Relaxed structures from a DFT study of the reaction O-Mo(NtBu)2(NMe2)* + H → O-Mo(NtBu)2(NMeCH2)* + H2 (hydrogen abstraction by a radical; following O-H* + Mo(NtBu)2(NMe2)2 → O-Mo(NtBu)2(NMe2)* + HNMe2; the grafted Mo is bonded to one O of the surface) on α-cristobalite SiO2(101) with 4.9 single silanols per nm²

They can include metastable forms and reference structures, such as a clean host or a free molecule. Learned potentials proposed many of the starting structures, and made any amorphous part.

A slab (C10H38MoN3O64Si32, net moment 1 μB), relaxed in r2SCAN+rVV10 with the first 40 atoms held:
148
Lattice="12.8567 0 0 -2.0524 12.6918 0 0 0 27.5" pbc="T T F"
H 7.08 2.814 6
H 3.353 5.987 6
H -0.375 9.16 6
H 8.755 12.333 6
H 1.73 0.184 6.474
H 10.859 3.357 6.474
H 7.132 6.53 6.474
H 3.405 9.703 6.474
O 5.86 1.102 7.332
O 2.133 4.275 7.332
O 11.262 7.448 7.332
O 7.535 10.621 7.332
Si 6.589 2.542 7.355
Si 2.862 5.715 7.355
Si -0.866 8.888 7.355
Si 8.264 12.061 7.355
Si 2.254 0.295 7.843
O 9.267 0.518 7.773
Si 11.383 3.467 7.843
O 5.539 3.691 7.773
Si 7.656 6.64 7.843
O 1.812 6.864 7.773
Si 3.929 9.813 7.843
O 10.941 10.037 7.773
O 0 2.816 7.898
O 9.129 5.989 7.898
O 5.402 9.162 7.898
O 1.675 12.335 7.898
Si 5.232 0.017 8.345
O 2.383 1.84 8.29
Si 1.505 3.19 8.345
O 11.512 5.013 8.29
Si 10.634 6.363 8.345
O 7.785 8.186 8.29
Si 6.907 9.536 8.345
O 4.058 11.358 8.29
O 7.806 2.577 8.414
O 4.078 5.75 8.414
O 0.351 8.923 8.414
O 9.481 12.096 8.414
Si 9.107 1.719 8.855
O 10.407 2.677 8.864
Si 5.378 4.892 8.851
O 6.68 5.849 8.863
Si 1.651 8.064 8.852
O 2.953 9.02 8.863
Si 10.78 11.238 8.854
O -0.776 12.195 8.863
O 5.23 0.674 9.817
O 1.519 3.837 9.82
O 10.657 7.002 9.825
O 6.916 10.186 9.824
O 5.194 4.313 10.348
O 1.465 7.468 10.342
O 8.938 1.15 10.362
O 10.583 10.665 10.352
O 0.067 2.175 11.245
O 9.184 5.351 11.243
O 5.451 8.538 11.238
O 1.726 11.723 11.246
Si 4.555 0.449 11.265
Si 0.845 3.598 11.259
Si 9.976 6.765 11.261
Si 6.246 9.948 11.267
O 3.556 1.67 11.608
O -0.181 4.806 11.585
O 8.96 7.978 11.583
O 5.232 11.152 11.626
Si 9.399 1.367 11.902
Si 5.655 4.542 11.883
Si 1.927 7.708 11.877
Si 11.077 10.866 11.884
O -0.312 10.253 12.114
O 10.87 0.772 12.188
O 7.123 3.932 12.157
O 5.786 6.114 12.231
O 3.397 7.093 12.15
O 2.054 9.273 12.215
O 9.498 2.934 12.277
O -1.675 12.434 12.265
O 5.752 0.495 12.357
Si 12.427 1.133 12.391
O 1.994 3.634 12.391
Si 8.669 4.314 12.385
O 11.128 6.785 12.398
Si 4.943 7.482 12.364
O 7.414 9.961 12.39
Si 1.237 10.663 12.39
Si -0.398 5.927 12.736
Si 8.739 9.097 12.734
Si 4.99 12.309 12.733
O 8.342 0.574 12.841
Si 3.321 2.781 12.773
O 4.594 3.786 12.839
O 0.869 6.927 12.826
O 10.013 10.087 12.833
O 8.905 5.007 13.845
O 5.196 8.148 13.836
O 1.522 11.301 13.816
O -0.159 1.808 13.854
H 0.774 1.869 14.116
H 6.117 8.117 14.132
O 8.39 8.357 14.148
O 2.961 2.111 14.192
H 9.818 4.972 14.166
O -0.739 5.201 14.156
O 4.621 11.612 14.177
H -0.343 4.337 14.315
H 8.737 7.466 14.27
H 4.985 10.735 14.349
H 6.17 2.741 14.574
H 3.645 1.59 14.72
H -0.348 12.583 14.917
H 7.356 1.573 15.18
C 6.645 2.347 15.473
Mo 2.426 11.71 15.534
N 4.807 0.783 15.714
H 5.706 9.548 15.937
C -0.448 12.136 15.896
H 7.197 3.159 15.953
H 3.686 8.072 15.983
H 4.197 3.405 16.073
C 5.595 1.773 16.433
N 0.583 11.538 16.427
H -1.397 12.179 16.421
N 3.316 10.658 16.603
C 4.664 2.895 16.916
C 3.575 8.283 17.047
C 5.554 9.827 16.98
H 5.903 10.849 17.129
H 6.943 0.326 17.309
H 2.523 8.18 17.317
C 4.073 9.697 17.363
H 5.232 3.629 17.493
C 6.293 1.138 17.637
H 3.876 2.486 17.551
H 4.148 7.542 17.61
H 6.158 9.154 17.592
H 0.697 9.844 17.65
C 0.406 10.891 17.723
H -0.636 10.957 18.044
H 6.895 1.882 18.164
H 5.557 0.726 18.331
H 1.048 11.371 18.461
C 3.908 10.005 18.856
H 4.237 11.022 19.074
H 2.865 9.904 19.156
H 4.504 9.308 19.449

A slab (C10H38MoN3O64Si32, net moment 1 μB), relaxed in r2SCAN+rVV10 with the first 40 atoms held:
148
Lattice="12.8567 0 0 -2.0524 12.6918 0 0 0 27.5" pbc="T T F"
H 7.08 2.814 6
H 3.353 5.987 6
H -0.375 9.16 6
H 8.755 12.333 6
H 1.73 0.184 6.474
H 10.859 3.357 6.474
H 7.132 6.53 6.474
H 3.405 9.703 6.474
O 5.86 1.102 7.332
O 2.133 4.275 7.332
O 11.262 7.448 7.332
O 7.535 10.621 7.332
Si 6.589 2.542 7.355
Si 2.862 5.715 7.355
Si -0.866 8.888 7.355
Si 8.264 12.061 7.355
Si 2.254 0.295 7.843
O 9.267 0.518 7.773
Si 11.383 3.467 7.843
O 5.539 3.691 7.773
Si 7.656 6.64 7.843
O 1.812 6.864 7.773
Si 3.929 9.813 7.843
O 10.941 10.037 7.773
O 0 2.816 7.898
O 9.129 5.989 7.898
O 5.402 9.162 7.898
O 1.675 12.335 7.898
Si 5.232 0.017 8.345
O 2.383 1.84 8.29
Si 1.505 3.19 8.345
O 11.512 5.013 8.29
Si 10.634 6.363 8.345
O 7.785 8.186 8.29
Si 6.907 9.536 8.345
O 4.058 11.358 8.29
O 7.806 2.577 8.414
O 4.078 5.75 8.414
O 0.351 8.923 8.414
O 9.481 12.096 8.414
Si 9.107 1.719 8.855
O 10.407 2.677 8.864
Si 5.378 4.892 8.85
O 6.679 5.849 8.863
Si 1.651 8.064 8.852
O 2.953 9.02 8.863
Si 10.781 11.238 8.854
O -0.776 12.195 8.863
O 5.23 0.676 9.815
O 1.519 3.838 9.82
O 10.656 7.003 9.825
O 6.914 10.185 9.824
O 5.193 4.31 10.346
O 1.466 7.468 10.342
O 8.939 1.15 10.361
O 10.585 10.666 10.352
O 0.064 2.179 11.246
O 9.181 5.356 11.244
O 5.449 8.542 11.244
O 1.726 11.725 11.242
Si 4.553 0.452 11.263
Si 0.844 3.601 11.259
Si 9.975 6.768 11.261
Si 6.246 9.951 11.269
O 3.554 1.672 11.605
O -0.18 4.81 11.584
O 8.962 7.983 11.584
O 5.233 11.157 11.627
Si 9.4 1.37 11.9
Si 5.655 4.541 11.88
Si 1.928 7.71 11.877
Si 11.079 10.87 11.884
O -0.311 10.257 12.117
O 10.87 0.773 12.19
O 7.123 3.931 12.155
O 5.786 6.113 12.223
O 3.397 7.094 12.153
O 2.055 9.275 12.212
O 9.501 2.938 12.272
O -1.673 12.438 12.262
O 5.75 0.5 12.355
Si 12.428 1.136 12.392
O 1.994 3.635 12.391
Si 8.669 4.315 12.384
O 11.127 6.787 12.399
Si 4.943 7.48 12.365
O 7.414 9.966 12.391
Si 1.24 10.666 12.389
Si -0.398 5.93 12.736
Si 8.739 9.103 12.735
Si 4.99 12.316 12.732
O 8.342 0.58 12.84
Si 3.321 2.781 12.772
O 4.595 3.787 12.837
O 0.868 6.931 12.826
O 10.014 10.092 12.834
O 8.904 5.004 13.846
O 5.199 8.135 13.84
O 1.531 11.305 13.813
O -0.157 1.808 13.855
H 0.776 1.868 14.117
H 6.122 8.107 14.132
O 8.389 8.365 14.15
O 2.963 2.109 14.19
H 9.816 4.968 14.168
O -0.739 5.203 14.156
O 4.617 11.628 14.178
H -0.34 4.341 14.315
H 8.747 7.48 14.28
H 5.006 10.768 14.377
H 6.16 2.759 14.576
H 3.65 1.59 14.718
H -0.338 12.591 14.932
H 7.351 1.594 15.175
C 6.638 2.364 15.473
Mo 2.44 11.714 15.529
N 4.811 0.789 15.712
H 5.72 9.548 15.907
C -0.432 12.133 15.906
H 7.188 3.177 15.954
H 3.697 8.078 15.99
H 4.19 3.412 16.072
C 5.591 1.783 16.433
N 0.602 11.531 16.429
H -1.379 12.17 16.436
N 3.339 10.668 16.597
C 4.653 2.9 16.915
C 5.582 9.836 16.95
C 3.603 8.296 17.055
H 5.937 10.858 17.087
H 6.952 0.347 17.307
H 2.555 8.194 17.342
C 4.106 9.712 17.354
H 3.863 2.485 17.544
H 5.215 3.633 17.499
C 6.292 1.152 17.636
H 4.185 7.559 17.614
H 6.193 9.166 17.559
H 0.721 9.822 17.632
C 0.429 10.869 17.716
H -0.611 10.93 18.041
H 6.886 1.9 18.167
H 5.559 0.73 18.326
H 1.073 11.341 18.459
C 3.961 10.031 18.847
H 4.3 11.046 19.054
H 2.92 9.94 19.158
H 4.557 9.333 19.438

A slab (C10H38MoN3O64Si32, net moment 1 μB), relaxed in r2SCAN+rVV10 with the first 40 atoms held:
148
Lattice="12.8567 0 0 -2.0524 12.6918 0 0 0 27.5" pbc="T T F"
H 7.08 2.814 6
H 3.353 5.987 6
H -0.375 9.16 6
H 8.755 12.333 6
H 1.73 0.184 6.474
H 10.859 3.357 6.474
H 7.132 6.53 6.474
H 3.405 9.703 6.474
O 5.86 1.102 7.332
O 2.133 4.275 7.332
O 11.262 7.448 7.332
O 7.535 10.621 7.332
Si 6.589 2.542 7.355
Si 2.862 5.715 7.355
Si -0.866 8.888 7.355
Si 8.264 12.061 7.355
Si 2.254 0.295 7.843
O 9.267 0.518 7.773
Si 11.383 3.467 7.843
O 5.539 3.691 7.773
Si 7.656 6.64 7.843
O 1.812 6.864 7.773
Si 3.929 9.813 7.843
O 10.941 10.037 7.773
O 0 2.816 7.898
O 9.129 5.989 7.898
O 5.402 9.162 7.898
O 1.675 12.335 7.898
Si 5.232 0.017 8.345
O 2.383 1.84 8.29
Si 1.505 3.19 8.345
O 11.512 5.013 8.29
Si 10.634 6.363 8.345
O 7.785 8.186 8.29
Si 6.907 9.536 8.345
O 4.058 11.358 8.29
O 7.806 2.577 8.414
O 4.078 5.75 8.414
O 0.351 8.923 8.414
O 9.481 12.096 8.414
Si 10.775 11.237 8.845
Si 9.109 1.721 8.852
O 10.408 2.68 8.862
Si 5.378 4.891 8.853
O 6.68 5.847 8.864
Si 1.65 8.065 8.853
O 2.954 9.019 8.864
O -0.776 12.188 8.866
O 5.24 0.651 9.835
O 1.524 3.84 9.817
O 10.672 7.005 9.823
O 6.926 10.168 9.829
O 5.193 4.308 10.349
O 10.517 10.649 10.325
O 8.96 1.151 10.358
O 1.459 7.489 10.352
O 0.124 2.134 11.242
O 9.213 5.327 11.215
O 1.757 11.661 11.223
Si 4.599 0.382 11.296
Si 0.877 3.57 11.261
Si 9.999 6.742 11.257
O 5.49 8.509 11.268
Si 6.277 9.925 11.283
O -0.165 4.755 11.612
O 8.975 7.94 11.599
O 5.271 11.134 11.634
O 3.594 1.587 11.691
Si 11.065 10.821 11.834
Si 9.437 1.367 11.892
Si 5.678 4.518 11.88
Si 1.937 7.691 11.887
O -0.33 10.159 11.954
O 7.153 3.908 12.124
O 3.408 7.07 12.121
O 10.907 0.759 12.172
O 5.796 6.084 12.249
O -1.646 12.379 12.235
O 9.548 2.934 12.272
O 2.048 9.249 12.288
Si 1.181 10.618 12.331
O 5.767 0.365 12.416
Si 12.471 1.087 12.376
O 2.046 3.613 12.368
Si 8.694 4.299 12.362
O 11.151 6.751 12.395
Si 4.951 7.454 12.379
O 7.454 9.931 12.395
Si -0.38 5.893 12.745
Si 8.765 9.06 12.749
O 8.373 0.602 12.83
Si 3.354 2.755 12.795
O 4.64 3.74 12.845
O 0.888 6.89 12.831
O 10.046 10.05 12.835
Si 5.076 12.263 12.785
O -0.095 1.735 13.848
O 8.907 5.011 13.819
O 1.251 11.314 13.76
O 5.119 8.095 13.864
H 0.847 1.795 14.082
O 2.94 2.174 14.245
H 9.813 4.975 14.157
O -0.72 5.187 14.177
H 8.682 7.397 14.238
H 6.02 8.272 14.162
O 8.469 8.336 14.179
H -0.321 4.326 14.342
O 5.012 11.614 14.268
H 4.343 10.948 14.46
H 3.55 1.618 14.813
H -0.969 10.255 14.934
H 6.816 1.46 15.049
H 5.669 2.812 15.083
H 2.884 8.12 15.116
C -1.316 11.081 15.544
Mo 1.598 11.73 15.634
C 6.277 2.148 15.699
H 10.488 11.138 15.808
H 1.296 7.99 15.897
N -0.472 11.977 15.942
N 4.399 0.621 15.972
C 2.374 7.996 16.071
H 7.009 2.757 16.235
H 4.794 9.28 16.301
H 1.539 1.329 16.389
N 2.355 10.384 16.436
H 2.664 7.029 16.49
C 1.077 0.407 16.74
H -0.008 0.481 16.652
C 5.411 1.372 16.698
H 4.753 12.424 16.88
H 4.018 3.009 17.014
C 2.759 9.129 17.027
C 4.273 9.15 17.25
C 6.284 0.435 17.531
C 4.66 2.354 17.607
H 4.6 8.207 17.693
H 1.357 0.265 17.784
H 4.55 9.967 17.916
H 7.023 1.011 18.092
H 5.372 2.973 18.157
H 0.948 8.978 18.208
H 3.62 12.558 18.234
H 4.041 1.812 18.324
C 2.028 8.976 18.364
H 2.31 8.035 18.84
H 2.284 9.798 19.035

A slab (C10H38MoN3O64Si32, net moment 1 μB), relaxed in r2SCAN+rVV10 with the first 40 atoms held:
148
Lattice="12.8567 0 0 -2.0524 12.6918 0 0 0 27.5" pbc="T T F"
H 7.08 2.814 6
H 3.353 5.987 6
H -0.375 9.16 6
H 8.755 12.333 6
H 1.73 0.184 6.474
H 10.859 3.357 6.474
H 7.132 6.53 6.474
H 3.405 9.703 6.474
O 5.86 1.102 7.332
O 2.133 4.275 7.332
O 11.262 7.448 7.332
O 7.535 10.621 7.332
Si 6.589 2.542 7.355
Si 2.862 5.715 7.355
Si -0.866 8.888 7.355
Si 8.264 12.061 7.355
Si 2.254 0.295 7.843
O 9.267 0.518 7.773
Si 11.383 3.467 7.843
O 5.539 3.691 7.773
Si 7.656 6.64 7.843
O 1.812 6.864 7.773
Si 3.929 9.813 7.843
O 10.941 10.037 7.773
O 0 2.816 7.898
O 9.129 5.989 7.898
O 5.402 9.162 7.898
O 1.675 12.335 7.898
Si 5.232 0.017 8.345
O 2.383 1.84 8.29
Si 1.505 3.19 8.345
O 11.512 5.013 8.29
Si 10.634 6.363 8.345
O 7.785 8.186 8.29
Si 6.907 9.536 8.345
O 4.058 11.358 8.29
O 7.806 2.577 8.414
O 4.078 5.75 8.414
O 0.351 8.923 8.414
O 9.481 12.096 8.414
Si 10.775 11.237 8.845
Si 9.109 1.721 8.852
O 10.408 2.68 8.862
Si 5.378 4.891 8.852
O 6.68 5.847 8.864
Si 1.65 8.065 8.853
O 2.954 9.019 8.864
O -0.776 12.188 8.866
O 5.241 0.651 9.836
O 1.524 3.84 9.817
O 10.672 7.005 9.823
O 6.925 10.169 9.829
O 5.194 4.306 10.348
O 10.517 10.649 10.326
O 8.96 1.151 10.357
O 1.46 7.49 10.352
O 0.126 2.134 11.245
O 9.214 5.328 11.216
O 1.757 11.661 11.224
Si 4.6 0.383 11.297
Si 0.877 3.57 11.262
Si 10 6.743 11.258
O 5.491 8.511 11.268
Si 6.277 9.927 11.283
O -0.164 4.756 11.613
O 8.976 7.94 11.6
O 5.272 11.135 11.636
O 3.595 1.589 11.691
Si 11.067 10.821 11.834
Si 9.438 1.367 11.891
Si 5.68 4.517 11.879
Si 1.939 7.691 11.887
O -0.328 10.159 11.954
O 7.154 3.907 12.123
O 3.41 7.071 12.121
O 10.908 0.758 12.171
O 5.799 6.084 12.244
O -1.645 12.378 12.235
O 9.55 2.934 12.27
O 2.049 9.249 12.289
Si 1.182 10.619 12.332
O 5.768 0.365 12.417
Si 12.472 1.086 12.378
O 2.048 3.614 12.368
Si 8.696 4.298 12.361
O 11.153 6.753 12.395
Si 4.954 7.453 12.378
O 7.456 9.934 12.393
Si -0.378 5.894 12.746
Si 8.766 9.061 12.749
O 8.374 0.602 12.829
Si 3.356 2.756 12.795
O 4.642 3.742 12.844
O 0.891 6.89 12.831
O 10.048 10.049 12.837
Si 5.077 12.264 12.786
O 8.909 5.009 13.819
O 1.251 11.314 13.761
O -0.096 1.732 13.851
O 5.124 8.091 13.864
H 0.845 1.79 14.086
O 2.943 2.176 14.245
H 9.815 4.973 14.157
O -0.72 5.189 14.178
H 8.682 7.4 14.24
H 6.026 8.267 14.16
O 8.465 8.338 14.178
H -0.318 4.33 14.345
O 5.017 11.619 14.271
H 4.333 10.973 14.478
H 3.558 1.624 14.812
H -0.94 10.25 14.95
H 6.826 1.482 15.025
H 5.675 2.83 15.062
H 2.89 8.112 15.131
C -1.286 11.072 15.566
Mo 1.623 11.737 15.63
C 6.288 2.169 15.677
H 10.52 11.122 15.841
N 4.418 0.633 15.962
H 1.329 7.989 15.967
N -0.445 11.973 15.958
C 2.412 8.003 16.104
H 7.021 2.781 16.208
H 4.835 9.302 16.241
H 1.55 1.325 16.398
N 2.401 10.398 16.426
H 2.722 7.046 16.531
H 0.018 0.46 16.693
C 5.43 1.391 16.681
C 1.105 0.399 16.76
H 4.782 12.452 16.86
H 4.032 3.023 17
C 2.822 9.155 17.028
C 4.343 9.183 17.206
C 6.312 0.461 17.512
C 4.679 2.373 17.591
H 4.685 8.247 17.653
H 1.406 0.264 17.799
H 4.636 10.011 17.853
H 7.05 1.042 18.069
H 5.392 2.996 18.135
H 3.653 12.582 18.219
H 4.067 1.83 18.313
H 1.046 9.017 18.264
C 2.13 9.027 18.388
H 2.434 8.099 18.877
H 2.399 9.867 19.031

A slab (C10H38MoN3O64Si32, net moment 1 μB), relaxed in r2SCAN+rVV10 with the first 40 atoms held:
148
Lattice="12.8567 0 0 -2.0524 12.6918 0 0 0 27.5" pbc="T T F"
H 7.08 2.814 6
H 3.353 5.987 6
H -0.375 9.16 6
H 8.755 12.333 6
H 1.73 0.184 6.474
H 10.859 3.357 6.474
H 7.132 6.53 6.474
H 3.405 9.703 6.474
O 5.86 1.102 7.332
O 2.133 4.275 7.332
O 11.262 7.448 7.332
O 7.535 10.621 7.332
Si 6.589 2.542 7.355
Si 2.862 5.715 7.355
Si -0.866 8.888 7.355
Si 8.264 12.061 7.355
Si 2.254 0.294 7.843
O 9.266 0.518 7.774
Si 11.383 3.467 7.843
O 5.539 3.691 7.774
Si 7.656 6.64 7.843
O 1.812 6.864 7.774
Si 3.929 9.813 7.843
O 10.942 10.037 7.774
O 0 2.816 7.898
O 9.129 5.989 7.898
O 5.402 9.162 7.898
O 1.675 12.335 7.898
Si 5.232 0.017 8.345
O 2.383 1.84 8.29
Si 1.505 3.19 8.345
O 11.512 5.013 8.29
Si 10.634 6.363 8.345
O 7.785 8.186 8.29
Si 6.907 9.536 8.345
O 4.058 11.358 8.29
O 7.806 2.577 8.414
O 4.078 5.75 8.414
O 0.351 8.923 8.414
O 9.48 12.096 8.414
Si 10.775 11.238 8.848
Si 9.108 1.72 8.853
O 10.408 2.678 8.864
Si 5.378 4.892 8.854
O 6.681 5.847 8.864
Si 1.65 8.065 8.853
O 2.954 9.018 8.864
O -0.775 12.188 8.866
O 5.241 0.657 9.832
O 1.527 3.835 9.819
O 10.672 7.001 9.825
O 6.936 10.169 9.827
O 10.524 10.665 10.337
O 8.942 1.153 10.357
O 5.19 4.321 10.356
O 1.456 7.488 10.351
O 0.131 2.117 11.235
O 9.224 5.312 11.218
O 5.503 8.485 11.243
O 1.768 11.65 11.204
Si 4.603 0.376 11.292
Si 0.881 3.554 11.263
Si 10.005 6.73 11.261
Si 6.281 9.907 11.273
O -0.164 4.737 11.614
O 8.978 7.924 11.606
O 5.261 11.104 11.622
O 3.593 1.573 11.698
Si 9.424 1.353 11.892
Si 5.674 4.515 11.889
Si 1.934 7.684 11.886
Si 11.063 10.826 11.851
O -0.327 10.173 11.971
O 10.898 0.748 12.144
O 7.151 3.908 12.121
O 3.41 7.073 12.117
O 9.535 2.917 12.288
O 5.79 6.078 12.283
O 2.044 9.241 12.291
Si 1.191 10.618 12.321
O -1.656 12.378 12.28
O 5.778 0.359 12.404
Si 12.455 1.088 12.377
O 2.05 3.599 12.37
Si 8.694 4.29 12.366
O 11.159 6.738 12.397
Si 4.952 7.455 12.371
O 7.451 9.917 12.392
Si -0.375 5.874 12.748
O 8.369 0.572 12.83
Si 3.355 2.739 12.803
O 4.642 3.726 12.848
O 0.893 6.874 12.829
Si 8.764 9.048 12.751
O 10.043 10.038 12.839
Si 5.071 12.233 12.772
O 1.304 11.337 13.738
O -0.154 1.774 13.839
O 8.904 5.007 13.821
O 5.122 8.146 13.839
H 0.766 1.763 14.148
H 9.806 4.962 14.167
O -0.707 5.165 14.179
H 8.685 7.389 14.244
H 6.029 8.242 14.16
O 8.453 8.323 14.178
O 4.967 11.55 14.24
O 2.948 2.163 14.254
H -0.352 4.278 14.311
H 4.566 10.676 14.293
H 3.543 1.587 14.811
H 6.819 1.324 15.096
H 5.692 2.693 15.105
H 2.824 8.1 15.075
H 10.76 10.896 15.437
Mo 1.509 11.681 15.632
C 6.279 2.021 15.734
H -0.653 9.902 15.655
H 1.215 7.908 15.795
N 4.361 0.541 15.975
C 2.286 7.935 16.008
C -1.236 10.718 16.084
N -0.417 11.936 16.168
H 7.009 2.62 16.282
H 2.583 6.962 16.407
H 4.674 9.248 16.376
N 2.218 10.309 16.436
C 1.021 0.335 16.601
H 1.577 1.26 16.664
C 5.384 1.26 16.719
H -0.029 0.298 16.868
H 4.678 12.274 16.9
H 4.035 2.934 17.03
C 2.612 9.046 17.012
H -1.58 10.42 17.077
C 4.117 9.077 17.298
C 6.224 0.295 17.552
C 4.647 2.255 17.626
H 4.438 8.122 17.721
H 4.357 9.873 18.003
H 6.974 0.846 18.123
H 0.756 8.828 18.112
H 5.368 2.846 18.194
H 3.538 12.432 18.247
H 4.001 1.724 18.328
C 1.829 8.843 18.312
H 2.109 7.894 18.773
H 2.041 9.65 19.016
